Relaxed structures: R-3m TlBiTe2(0001) on P21/m Zn3Mo2O9(001)

6 cells of TlBiTe2(0001) on 2 of Zn3Mo2O9(001), with [1-100] along [100]; the film is strained by +4.3% and −1.6% in the plane and −1.7% along its normal. The learned potential PET-MAD placed the film on the substrate, for up to three pairs of terminations. DFT then relaxed up to 6 Å on each side of the interface, with the rest of the substrate held and the rest of the film rigid, and the same atoms of each slab alone.

The interface (18 Bi, 24 Mo, 108 O, 36 Te, 18 Tl and 36 Zn atoms), relaxed in r2SCAN+rVV10:
240
Lattice="0 7.7214 0 -14.1818 0 0 0 0 57.6" pbc="T T F"
O -8.863 0.203 6.547
O -1.772 0.203 6.547
O -13.928 2.396 6.9
O -10.89 2.394 6.893
O -6.838 2.396 6.9
O -3.799 2.394 6.893
O -10.39 5.528 6.898
O -7.338 5.529 6.901
O -3.299 5.528 6.898
O -0.247 5.529 6.901
Zn -8.866 2.044 7.079
Zn -1.775 2.044 7.079
O -12.41 7.71 7.127
O -5.319 7.71 7.127
Zn -12.41 5.798 7.24
Zn -5.32 5.798 7.24
Mo -8.864 6.35 7.342
Mo -1.773 6.35 7.342
Mo -12.408 1.704 7.534
Mo -5.318 1.704 7.534
O -8.872 2.271 8.971
O -1.781 2.271 8.971
O -12.403 5.024 8.998
O -5.313 5.024 8.998
O -8.866 6.626 9.083
O -1.776 6.626 9.083
O -12.405 1.819 9.294
O -5.315 1.819 9.294
Mo -8.863 2.496 10.7
Mo -1.772 2.496 10.7
Mo -12.407 5.426 10.71
Mo -5.316 5.426 10.71
O -8.856 4.222 10.998
O -1.766 4.222 10.998
Zn -8.864 6.159 10.978
Zn -1.773 6.159 10.978
O -13.838 6.393 11.123
O -10.977 6.393 11.124
O -6.747 6.393 11.123
O -3.886 6.393 11.124
Zn -12.409 1.985 11.242
Zn -5.318 1.985 11.242
O -10.304 1.727 11.395
O -7.421 1.722 11.387
O -3.213 1.727 11.395
O -0.33 1.722 11.387
O -12.409 3.917 11.61
O -5.318 3.917 11.61
O -8.864 7.024 12.742
O -1.773 7.024 12.742
Zn -10.636 0.067 12.788
Zn -7.091 0.067 12.788
Zn -3.545 0.067 12.788
Zn 0 0.067 12.788
O -12.409 0.83 12.834
O -5.318 0.83 12.834
O -8.864 3.938 13.966
O -1.773 3.938 13.966
Zn -8.864 5.861 14.309
Zn -1.773 5.861 14.309
O -13.841 6.18 14.269
O -10.977 6.18 14.269
O -6.75 6.18 14.269
O -3.886 6.18 14.269
O -10.296 1.468 14.435
O -7.431 1.468 14.435
O -3.205 1.468 14.435
O -0.34 1.468 14.435
Zn -12.409 1.767 14.544
Zn -5.318 1.767 14.544
O -12.409 3.695 14.718
O -5.318 3.695 14.718
Mo -8.864 2.427 14.875
Mo -1.773 2.427 14.875
Mo -12.409 5.428 15.012
Mo -5.318 5.428 15.012
O -8.864 5.999 16.245
O -1.773 5.999 16.245
O -12.409 1.165 16.402
O -5.318 1.165 16.402
O -8.864 2.796 16.593
O -1.773 2.796 16.593
O -12.409 5.683 16.749
O -5.318 5.683 16.749
Mo -8.864 6.253 17.983
Mo -1.773 6.253 17.983
Mo -12.409 1.534 18.12
Mo -5.318 1.534 18.12
O -8.864 0.266 18.277
O -1.773 0.266 18.277
Zn -8.864 2.194 18.451
Zn -1.773 2.194 18.451
O -13.841 2.492 18.56
O -10.976 2.492 18.56
O -6.751 2.492 18.56
O -3.886 2.492 18.56
O -10.296 5.502 18.725
O -7.432 5.502 18.725
O -3.205 5.502 18.725
O -0.341 5.502 18.725
Zn -12.409 5.821 18.686
Zn -5.318 5.821 18.686
O -12.409 0.023 19.028
O -5.318 0.023 19.028
O -8.864 3.13 20.16
O -1.773 3.13 20.16
Zn -10.636 3.894 20.207
Zn -7.091 3.894 20.207
Zn -3.545 3.894 20.207
Zn 0 3.894 20.207
O -12.409 4.658 20.253
O -5.318 4.658 20.253
O -8.864 0.044 21.385
O -1.773 0.044 21.385
Zn -8.864 1.967 21.728
Zn -1.773 1.967 21.728
O -13.841 2.286 21.688
O -10.977 2.286 21.688
O -6.75 2.286 21.688
O -3.886 2.286 21.688
O -10.296 5.296 21.853
O -7.431 5.296 21.853
O -3.205 5.296 21.853
O -0.34 5.296 21.853
Zn -12.409 5.594 21.963
Zn -5.318 5.594 21.963
O -12.409 7.522 22.137
O -5.318 7.522 22.137
Mo -8.864 6.254 22.294
Mo -1.773 6.254 22.294
Mo -12.409 1.534 22.43
Mo -5.318 1.534 22.43
O -8.864 2.042 23.655
O -1.773 2.143 23.689
O -12.442 4.936 23.794
O -5.286 4.932 23.792
O -1.773 6.6 24.019
O -8.864 6.654 23.997
O -12.413 1.781 24.164
O -5.313 1.781 24.164
Mo -8.863 2.32 25.383
Mo -1.772 2.393 25.428
Mo -12.37 5.266 25.515
Mo -5.358 5.263 25.513
O -8.862 4.066 25.672
O -1.77 4.114 25.798
Zn -8.864 6.035 25.827
Zn -1.774 6.088 25.931
O -6.773 6.25 25.92
O -10.954 6.25 25.922
Zn -12.367 1.78 26.11
Zn -5.359 1.778 26.11
O -13.817 6.113 26.08
O -3.911 6.108 26.077
O -10.269 1.571 26.152
O -7.457 1.569 26.151
O -3.207 1.681 26.201
O -0.337 1.678 26.199
O -12.261 3.737 26.407
O -5.47 3.736 26.406
O -1.772 7.136 27.542
O -5.351 0.548 27.57
O -12.373 0.551 27.571
O -8.862 6.928 27.555
Zn -10.609 7.658 27.613
Zn -7.114 7.653 27.61
Zn -3.519 0.096 27.726
Zn -0.023 0.092 27.719
Tl -13.931 4.004 28.558
Tl -3.806 4.006 28.56
Tl -8.87 4.37 28.587
Te -8.874 1.432 30.164
Te -11.431 5.439 30.238
Te -6.308 5.441 30.236
Te -13.789 1.352 30.389
Te -3.944 1.352 30.387
Te -1.777 5.387 30.649
Bi -11.201 2.727 31.928
Bi -6.54 2.729 31.93
Bi -8.87 6.664 32.013
Bi -1.777 2.616 32.12
Bi -13.59 6.518 32.261
Bi -4.148 6.519 32.258
Te -8.868 3.927 33.658
Te -11.117 0.129 33.766
Te -6.621 0.13 33.764
Te -13.446 3.861 33.867
Te -4.295 3.86 33.863
Te -1.779 0.04 33.985
Tl -13.596 1.249 35.949
Tl -8.869 1.249 35.949
Tl -4.142 1.249 35.949
Tl -11.233 5.109 35.949
Tl -6.505 5.109 35.949
Tl -1.778 5.109 35.949
Te -11.233 2.563 38.047
Te -6.506 2.563 38.047
Te -1.778 2.563 38.047
Te -13.596 6.424 38.047
Te -8.869 6.424 38.047
Te -4.142 6.424 38.047
Bi -13.596 3.822 39.785
Bi -8.869 3.822 39.785
Bi -4.142 3.822 39.785
Bi -11.233 7.683 39.785
Bi -6.506 7.683 39.785
Bi -1.778 7.683 39.785
Te -13.596 1.222 41.524
Te -8.869 1.222 41.524
Te -4.142 1.222 41.524
Te -11.233 5.083 41.524
Te -6.505 5.083 41.524
Te -1.778 5.083 41.524
Tl -11.233 2.536 43.622
Tl -6.505 2.536 43.622
Tl -1.778 2.536 43.622
Tl -13.596 6.396 43.622
Tl -8.869 6.396 43.622
Tl -4.142 6.396 43.622
Te -13.596 3.85 45.72
Te -8.869 3.85 45.72
Te -4.142 3.85 45.72
Te -11.233 7.711 45.72
Te -6.506 7.711 45.72
Te -1.778 7.711 45.72
Bi -13.595 1.24 47.38
Bi -8.868 1.24 47.38
Bi -4.141 1.24 47.38
Bi -11.23 5.109 47.563
Bi -6.503 5.109 47.563
Bi -1.775 5.109 47.563
Te -11.231 2.431 49.217
Te -6.504 2.431 49.217
Te -1.777 2.431 49.217
Te -13.598 6.322 49.234
Te -8.871 6.322 49.234
Te -4.144 6.322 49.234
Tl -13.586 3.702 51.063
Tl -8.858 3.702 51.063
Tl -4.131 3.702 51.063

The strained slab of R-3m TlBiTe2(0001) alone (18 Bi, 36 Te and 18 Tl atoms), relaxed in r2SCAN+rVV10:
72
Lattice="0 7.7214 0 -14.1818 0 0 0 0 35.84" pbc="T T F"
Tl -13.598 4.074 6.677
Tl -8.872 4.075 6.679
Tl -4.143 4.074 6.679
Te -13.598 1.433 8.474
Te -8.872 1.434 8.474
Te -4.143 1.434 8.475
Te -11.235 5.362 8.492
Te -6.507 5.361 8.492
Te -1.779 5.362 8.492
Bi -11.235 2.676 10.123
Bi -6.507 2.676 10.122
Bi -1.779 2.676 10.123
Bi -13.599 6.53 10.343
Bi -8.872 6.53 10.342
Bi -4.144 6.53 10.342
Te -11.234 0.076 11.972
Te -6.507 0.076 11.972
Te -1.78 0.076 11.972
Te -13.598 3.909 11.971
Te -8.87 3.909 11.971
Te -4.143 3.909 11.971
Tl -13.595 1.239 14.093
Tl -8.868 1.239 14.093
Tl -4.141 1.239 14.093
Tl -11.231 5.1 14.093
Tl -6.504 5.1 14.093
Tl -1.777 5.1 14.093
Te -11.231 2.553 16.191
Te -6.504 2.553 16.191
Te -1.777 2.553 16.191
Te -13.595 6.414 16.191
Te -8.868 6.414 16.191
Te -4.141 6.414 16.191
Bi -13.595 3.813 17.93
Bi -8.868 3.813 17.93
Bi -4.141 3.813 17.93
Bi -11.231 7.674 17.93
Bi -6.504 7.674 17.93
Bi -1.777 7.674 17.93
Te -13.595 1.213 19.668
Te -8.868 1.213 19.668
Te -4.14 1.213 19.668
Te -11.231 5.073 19.668
Te -6.504 5.073 19.668
Te -1.777 5.073 19.668
Tl -11.231 2.526 21.767
Tl -6.504 2.526 21.767
Tl -1.777 2.526 21.767
Tl -13.595 6.387 21.767
Tl -8.868 6.387 21.767
Tl -4.141 6.387 21.767
Te -13.595 3.84 23.864
Te -8.868 3.84 23.864
Te -4.141 3.84 23.864
Te -11.231 7.701 23.864
Te -6.504 7.701 23.864
Te -1.777 7.701 23.864
Bi -13.594 1.231 25.524
Bi -8.867 1.231 25.524
Bi -4.14 1.231 25.524
Bi -11.229 5.1 25.707
Bi -6.501 5.1 25.707
Bi -1.774 5.1 25.707
Te -11.23 2.421 27.361
Te -6.503 2.421 27.361
Te -1.775 2.421 27.361
Te -13.597 6.312 27.379
Te -8.869 6.312 27.379
Te -4.142 6.312 27.379
Tl -13.584 3.693 29.207
Tl -8.857 3.693 29.207
Tl -4.13 3.693 29.207

The interface (18 Bi, 24 Mo, 108 O, 36 Te, 18 Tl and 36 Zn atoms), relaxed in r2SCAN+rVV10:
240
Lattice="0 7.7214 0 -14.1818 0 0 0 0 60.48" pbc="T T F"
O -12.408 5.267 7.206
O -5.317 5.267 7.206
O -8.872 1.805 7.268
O -1.781 1.805 7.268
O -8.862 4.227 8.709
O -1.771 4.227 8.709
Mo -8.865 2.444 8.825
Mo -1.774 2.444 8.825
Mo -12.408 5.644 8.844
Mo -5.318 5.644 8.844
O -13.942 6.542 9.25
O -6.851 6.542 9.25
O -10.874 6.542 9.251
O -3.783 6.542 9.251
Zn -8.864 5.953 9.42
Zn -1.774 5.953 9.42
O -10.379 1.856 9.647
O -7.347 1.854 9.641
O -3.289 1.856 9.647
O -0.256 1.854 9.641
O -12.409 4.128 9.781
O -5.318 4.128 9.781
Zn -12.41 2.271 9.886
Zn -5.319 2.271 9.886
Zn -10.625 0.105 10.952
Zn -7.106 0.112 10.95
Zn -3.534 0.105 10.952
Zn -0.015 0.112 10.95
O -8.863 7.033 11.016
O -1.772 7.033 11.016
O -12.408 0.823 11.144
O -5.317 0.823 11.144
O -8.866 3.938 12.213
O -1.775 3.938 12.213
O -13.836 6.164 12.52
O -10.98 6.163 12.519
O -6.746 6.164 12.52
O -3.89 6.163 12.519
Zn -8.865 5.869 12.58
Zn -1.774 5.869 12.58
O -10.293 1.473 12.705
O -7.434 1.477 12.701
O -3.202 1.473 12.705
O -0.343 1.477 12.701
Zn -12.409 1.754 12.845
Zn -5.318 1.754 12.845
O -12.409 3.695 12.978
O -5.318 3.695 12.978
Mo -8.864 2.427 13.135
Mo -1.773 2.427 13.135
Mo -12.409 5.428 13.272
Mo -5.318 5.428 13.272
O -8.864 5.999 14.506
O -1.773 5.999 14.506
O -12.409 1.165 14.662
O -5.318 1.165 14.662
O -8.864 2.796 14.853
O -1.773 2.796 14.853
O -12.409 5.683 15.01
O -5.318 5.683 15.01
Mo -8.864 6.253 16.243
Mo -1.773 6.253 16.243
Mo -12.409 1.534 16.38
Mo -5.318 1.534 16.38
O -8.864 0.266 16.537
O -1.773 0.266 16.537
Zn -8.864 2.194 16.711
Zn -1.773 2.194 16.711
O -13.841 2.492 16.82
O -10.976 2.492 16.82
O -6.751 2.492 16.82
O -3.886 2.492 16.82
Zn -12.409 5.821 16.946
Zn -5.318 5.821 16.946
O -10.296 5.502 16.985
O -7.432 5.502 16.985
O -3.205 5.502 16.985
O -0.341 5.502 16.985
O -12.409 0.023 17.289
O -5.318 0.023 17.289
O -8.864 3.13 18.421
O -1.773 3.13 18.421
Zn -10.636 3.894 18.467
Zn -7.091 3.894 18.467
Zn -3.545 3.894 18.467
Zn 0 3.894 18.467
O -12.409 4.658 18.513
O -5.318 4.658 18.513
O -8.864 0.044 19.645
O -1.773 0.044 19.645
O -13.841 2.286 19.948
O -10.977 2.286 19.948
O -6.75 2.286 19.948
O -3.886 2.286 19.948
Zn -8.864 1.967 19.988
Zn -1.773 1.967 19.988
O -10.296 5.296 20.113
O -7.431 5.296 20.113
O -3.205 5.296 20.113
O -0.34 5.296 20.113
Zn -12.409 5.594 20.223
Zn -5.318 5.594 20.223
O -12.409 7.522 20.397
O -5.318 7.522 20.397
Mo -8.864 6.254 20.554
Mo -1.773 6.254 20.554
Mo -12.409 1.534 20.69
Mo -5.318 1.534 20.69
O -8.864 2.105 21.924
O -1.773 2.105 21.924
O -12.409 4.992 22.08
O -5.318 4.992 22.08
O -8.864 6.623 22.272
O -1.773 6.623 22.272
O -12.409 1.789 22.428
O -5.318 1.789 22.428
Mo -8.864 2.359 23.662
Mo -1.773 2.359 23.662
Mo -12.409 5.361 23.798
Mo -5.318 5.361 23.798
O -8.864 4.097 23.94
O -1.773 4.087 24.013
Zn -8.864 6.027 24.091
Zn -1.773 6.03 24.131
O -13.841 6.32 24.225
O -10.987 6.32 24.25
O -3.886 6.32 24.225
O -6.74 6.32 24.25
O -10.298 1.627 24.41
O -7.429 1.627 24.41
O -3.193 1.6 24.407
O -0.352 1.6 24.407
Zn -12.425 1.926 24.351
Zn -5.302 1.926 24.352
O -12.415 3.855 24.725
O -5.311 3.855 24.725
O -8.864 7.01 25.752
Zn -10.647 0.006 25.91
Zn -7.082 0.006 25.91
O -12.424 0.763 25.919
O -5.305 0.764 25.919
O -1.774 6.908 25.887
Zn -3.548 7.68 25.952
Zn 0.001 7.68 25.953
O -8.865 3.804 26.999
Zn -8.864 5.682 27.152
O -13.81 6.014 27.3
O -3.92 6.012 27.296
O -10.827 6.08 27.445
O -6.902 6.081 27.448
Zn -12.427 1.827 27.54
Zn -5.302 1.823 27.543
Zn -1.774 5.74 27.453
O -10.358 1.35 27.552
O -7.372 1.35 27.55
O -3.281 1.367 27.61
O -0.265 1.368 27.609
Mo -8.865 2.292 27.928
O -1.774 3.884 27.882
O -5.416 3.605 28.149
O -12.314 3.605 28.152
Mo -12.351 5.389 28.156
Mo -5.377 5.388 28.155
Mo -1.773 2.144 28.258
O -8.864 2.633 29.597
O -12.468 5.925 29.762
O -5.254 5.923 29.761
O -1.773 1.915 29.938
Tl -1.784 6.522 30.34
Tl -11.419 1.117 30.514
Tl -6.308 1.121 30.513
Te -8.861 7.654 32.139
Te -11.253 3.809 32.254
Te -6.475 3.81 32.254
Te -1.775 4.037 32.36
Te -13.763 7.693 32.377
Te -3.968 7.694 32.38
Bi -8.864 2.591 33.844
Bi -13.584 2.659 33.988
Bi -4.144 2.663 33.989
Bi -11.25 6.442 34.071
Bi -6.484 6.444 34.073
Bi -1.774 6.474 34.261
Te -11.231 1.364 35.733
Te -6.499 1.364 35.734
Te -8.866 5.226 35.693
Te -13.5 5.239 35.835
Te -4.229 5.24 35.837
Te -1.773 1.491 35.862
Tl -13.592 0.203 37.894
Tl -8.865 0.203 37.894
Tl -4.137 0.203 37.894
Tl -11.228 4.064 37.894
Tl -6.501 4.064 37.894
Tl -1.774 4.064 37.894
Te -13.592 2.75 39.991
Te -8.865 2.75 39.991
Te -4.138 2.75 39.991
Te -11.228 6.611 39.991
Te -6.501 6.611 39.991
Te -1.774 6.611 39.991
Bi -11.228 1.49 41.73
Bi -6.501 1.49 41.73
Bi -1.774 1.49 41.73
Bi -13.592 5.351 41.73
Bi -8.865 5.351 41.73
Bi -4.138 5.351 41.73
Te -13.592 0.23 43.469
Te -8.865 0.23 43.469
Te -4.137 0.23 43.469
Te -11.228 4.09 43.469
Te -6.501 4.09 43.469
Te -1.774 4.09 43.469
Tl -13.592 2.777 45.567
Tl -8.865 2.777 45.567
Tl -4.137 2.777 45.567
Tl -11.228 6.638 45.567
Tl -6.501 6.638 45.567
Tl -1.774 6.638 45.567
Te -11.228 1.463 47.665
Te -6.501 1.463 47.665
Te -1.774 1.463 47.665
Te -13.592 5.324 47.665
Te -8.865 5.324 47.665
Te -4.138 5.324 47.665
Bi -11.227 4.073 49.325
Bi -6.5 4.073 49.325
Bi -1.773 4.073 49.325
Bi -13.589 0.204 49.507
Bi -8.862 0.204 49.507
Bi -4.134 0.204 49.507
Te -13.59 2.882 51.161
Te -8.863 2.882 51.161
Te -4.136 2.882 51.161
Te -11.23 6.713 51.179
Te -6.503 6.713 51.179
Te -1.776 6.713 51.179
Tl -11.218 1.611 53.008
Tl -6.49 1.611 53.008
Tl -1.763 1.611 53.008

The interface (18 Bi, 24 Mo, 108 O, 36 Te, 18 Tl and 36 Zn atoms), relaxed in r2SCAN+rVV10:
240
Lattice="0 7.7214 0 -14.1818 0 0 0 0 60.48" pbc="T T F"
O -8.866 3.381 7.766
O -1.775 3.381 7.766
O -12.411 4.559 7.841
O -5.32 4.559 7.841
Zn -10.638 3.959 7.922
Zn -7.092 3.959 7.923
Zn -3.547 3.959 7.922
Zn -0.001 3.959 7.923
O -8.87 0.161 8.892
O -1.779 0.161 8.892
Zn -8.865 2.074 9.196
Zn -1.774 2.074 9.196
O -13.85 2.291 9.195
O -10.969 2.291 9.197
O -6.759 2.291 9.195
O -3.878 2.291 9.197
O -10.307 5.458 9.408
O -7.424 5.463 9.402
O -3.216 5.458 9.408
O -0.333 5.463 9.402
Zn -12.412 5.648 9.444
Zn -5.321 5.648 9.444
O -12.409 7.57 9.599
O -5.319 7.57 9.599
Mo -8.867 6.405 9.835
Mo -1.776 6.405 9.835
Mo -12.41 1.564 9.937
Mo -5.319 1.564 9.937
O -8.865 2.199 11.163
O -1.774 2.199 11.163
O -12.408 5.049 11.324
O -5.317 5.049 11.324
O -8.865 6.798 11.545
O -1.774 6.798 11.545
O -12.41 1.802 11.671
O -5.319 1.802 11.671
Mo -8.864 2.426 12.897
Mo -1.773 2.426 12.897
Mo -12.409 5.428 13.034
Mo -5.318 5.428 13.034
O -8.864 4.16 13.191
O -1.773 4.16 13.191
Zn -8.864 6.088 13.365
Zn -1.773 6.088 13.365
O -13.841 6.386 13.474
O -10.976 6.386 13.474
O -6.751 6.386 13.474
O -3.886 6.386 13.474
O -10.296 1.674 13.639
O -7.432 1.674 13.639
O -3.205 1.674 13.639
O -0.341 1.674 13.639
Zn -12.409 1.994 13.6
Zn -5.318 1.994 13.6
O -12.409 3.917 13.943
O -5.318 3.917 13.943
Zn -10.636 0.067 15.121
Zn -7.091 0.067 15.121
Zn -3.545 0.067 15.121
Zn 0 0.067 15.121
O -8.864 7.024 15.075
O -1.773 7.024 15.075
O -12.409 0.83 15.167
O -5.318 0.83 15.167
O -8.864 3.938 16.299
O -1.773 3.938 16.299
Zn -8.864 5.861 16.642
Zn -1.773 5.861 16.642
O -13.841 6.18 16.602
O -10.977 6.18 16.602
O -6.75 6.18 16.602
O -3.886 6.18 16.602
O -10.296 1.468 16.767
O -7.431 1.468 16.767
O -3.205 1.468 16.767
O -0.34 1.468 16.767
Zn -12.409 1.767 16.877
Zn -5.318 1.767 16.877
O -12.409 3.695 17.051
O -5.318 3.695 17.051
Mo -8.864 2.427 17.208
Mo -1.773 2.427 17.208
Mo -12.409 5.428 17.344
Mo -5.318 5.428 17.344
O -8.864 5.999 18.578
O -1.773 5.999 18.578
O -12.409 1.165 18.734
O -5.318 1.165 18.734
O -8.864 2.796 18.926
O -1.773 2.796 18.926
O -12.409 5.683 19.082
O -5.318 5.683 19.082
Mo -8.864 6.253 20.316
Mo -1.773 6.253 20.316
Mo -12.409 1.534 20.452
Mo -5.318 1.534 20.452
O -8.864 0.266 20.609
O -1.773 0.266 20.609
Zn -8.864 2.194 20.783
Zn -1.773 2.194 20.783
O -13.841 2.492 20.893
O -10.976 2.492 20.893
O -6.751 2.492 20.893
O -3.886 2.492 20.893
Zn -12.409 5.821 21.018
Zn -5.318 5.821 21.018
O -10.296 5.502 21.058
O -7.432 5.502 21.058
O -3.205 5.502 21.058
O -0.341 5.502 21.058
O -12.409 0.023 21.361
O -5.318 0.023 21.361
O -8.864 3.13 22.493
O -1.773 3.13 22.493
Zn -10.636 3.894 22.539
Zn -7.091 3.894 22.539
Zn -3.545 3.894 22.539
Zn 0 3.894 22.539
O -12.409 4.658 22.585
O -5.318 4.658 22.585
O -8.864 0.044 23.718
O -1.773 0.044 23.718
O -13.859 2.179 23.797
O -10.993 2.254 23.869
Zn -8.89 1.96 24.048
O -6.768 2.257 24.05
Zn -1.781 1.966 24.052
O -3.9 2.271 24.13
O -10.264 5.272 24.127
O -7.406 5.29 24.123
O -0.32 5.301 24.219
O -3.181 5.314 24.272
Zn -12.377 5.577 24.324
Zn -5.307 5.563 24.32
O -12.386 7.507 24.529
O -5.322 7.498 24.48
Mo -12.429 1.538 24.623
Mo -8.841 6.23 24.574
Mo -1.737 6.274 24.66
Mo -5.355 1.501 24.808
O -1.606 2.41 25.944
O -9.081 1.898 25.978
O -5.418 4.877 26.156
O -12.151 5.19 26.219
O -12.523 2.065 26.282
O -8.814 6.497 26.307
O -1.665 6.696 26.373
O -5.454 1.685 26.559
Mo -9.052 2.153 27.72
Mo -1.668 2.559 27.69
Mo -5.317 5.171 27.886
Mo -12.099 5.577 27.942
O -8.24 3.693 28.027
Zn -8.6 5.628 28.045
O -1.861 4.259 28.115
Zn -12.576 2.406 28.183
Zn -2.055 6.194 28.207
O -4.003 6.305 28.222
O -2.994 1.567 28.316
O -12.895 7.071 28.306
Zn -4.918 1.738 28.412
O -0.22 1.851 28.44
O -10.702 2.157 28.417
O -6.772 6.007 28.505
O -8.236 0.855 28.557
O -10.415 5.724 28.581
O -5.045 3.656 28.734
O -12.903 4.24 28.785
Tl -6.233 0.307 30.137
Tl -1.098 7.665 30.19
Tl -10.6 0.1 30.299
Te -1.227 2.49 31.817
Te -13.079 6.499 32.045
Te -3.648 6.519 32.048
Te -8.011 6.619 31.962
Te -10.633 2.839 32.054
Te -5.956 2.866 32.108
Bi -12.969 1.448 33.606
Bi -3.607 1.509 33.623
Bi -8.268 1.58 33.731
Bi -1.298 5.459 33.843
Bi -5.869 5.423 33.895
Bi -10.777 5.27 33.959
Te -1.203 0.247 35.475
Te -10.689 0.283 35.509
Te -13.052 4.075 35.503
Te -8.347 4.149 35.532
Te -3.506 4.069 35.545
Te -5.918 0.33 35.572
Tl -10.661 2.933 37.628
Tl -5.934 2.933 37.628
Tl -1.207 2.933 37.628
Tl -13.025 6.794 37.628
Tl -8.298 6.794 37.628
Tl -3.57 6.794 37.628
Te -13.025 1.619 39.726
Te -8.298 1.619 39.726
Te -3.57 1.619 39.726
Te -10.661 5.48 39.726
Te -5.934 5.48 39.726
Te -1.207 5.48 39.726
Bi -10.661 0.36 41.464
Bi -5.934 0.36 41.464
Bi -1.207 0.36 41.464
Bi -13.025 4.22 41.464
Bi -8.298 4.22 41.464
Bi -3.57 4.22 41.464
Te -10.661 2.96 43.203
Te -5.934 2.96 43.203
Te -1.207 2.96 43.203
Te -13.025 6.821 43.203
Te -8.297 6.821 43.203
Te -3.57 6.821 43.203
Tl -13.025 1.647 45.301
Tl -8.298 1.647 45.301
Tl -3.57 1.647 45.301
Tl -10.661 5.507 45.301
Tl -5.934 5.507 45.301
Tl -1.207 5.507 45.301
Te -10.661 0.332 47.399
Te -5.934 0.332 47.399
Te -1.207 0.332 47.399
Te -13.025 4.193 47.399
Te -8.298 4.193 47.399
Te -3.57 4.193 47.399
Bi -10.66 2.942 49.059
Bi -5.933 2.942 49.059
Bi -1.206 2.942 49.059
Bi -13.022 6.794 49.242
Bi -8.295 6.794 49.242
Bi -3.567 6.794 49.242
Te -13.023 1.751 50.896
Te -8.296 1.751 50.896
Te -3.569 1.751 50.896
Te -10.663 5.582 50.913
Te -5.936 5.582 50.913
Te -1.208 5.582 50.913
Tl -10.651 0.48 52.742
Tl -5.923 0.48 52.742
Tl -1.196 0.48 52.742
